Relaxed crystal structures

Sc3Ir5Si2 (P4/mbm), relaxed in r2SCAN:
{"group": "P4/mbm", "cell": {"a": 9.511, "c": 3.467}, "sites": [["Sc", "2a", 0, 0, 0], ["Sc", "4g", 0.173, 0.673, 0], ["Ir", "2c", 0, 0.5, 0.5], ["Ir", "8j", 0.0706, 0.2128, 0.5], ["Si", "4g", 0.3739, 0.8739, 0]]}

Sc2Ir5ZnB2 (P4/mbm), no spin, relaxed in r2SCAN:
{"group": "P4/mbm", "cell": {"a": 9.399, "c": 3.004}, "sites": [["Sc", "4g", 0.1772, 0.6772, 0], ["Zn", "2a", 0, 0, 0], ["Ir", "2c", 0, 0.5, 0.5], ["Ir", "8j", 0.069, 0.2168, 0.5], ["B", "4g", 0.3738, 0.8738, 0]]}

Sc2TiIr5B2 (P4/mbm), relaxed in PBEsol:
{"group": "P4/mbm", "cell": {"a": 9.269, "c": 3.12}, "sites": [["Sc", "4g", 0.1756, 0.6756, 0], ["Ti", "2a", 0, 0, 0], ["Ir", "2c", 0, 0.5, 0.5], ["Ir", "8j", 0.0709, 0.2167, 0.5], ["B", "4g", 0.3782, 0.8782, 0]]}

Sc2CoIr5B2 (P4/mbm), no spin, relaxed in r2SCAN:
{"group": "P4/mbm", "cell": {"a": 9.254, "c": 3.045}, "sites": [["Sc", "4g", 0.1765, 0.6765, 0], ["Co", "2a", 0, 0, 0], ["Ir", "2c", 0, 0.5, 0.5], ["Ir", "8j", 0.0706, 0.2141, 0.5], ["B", "4g", 0.3753, 0.8753, 0]]}

Sc2Ir5B3 (P4/mbm), no spin, relaxed in r2SCAN:
{"group": "P4/mbm", "cell": {"a": 9.167, "c": 2.961}, "sites": [["Sc", "4g", 0.1752, 0.6752, 0], ["Ir", "2c", 0, 0.5, 0.5], ["Ir", "8j", 0.0676, 0.2049, 0.5], ["B", "2a", 0, 0, 0], ["B", "4g", 0.372, 0.872, 0]]}
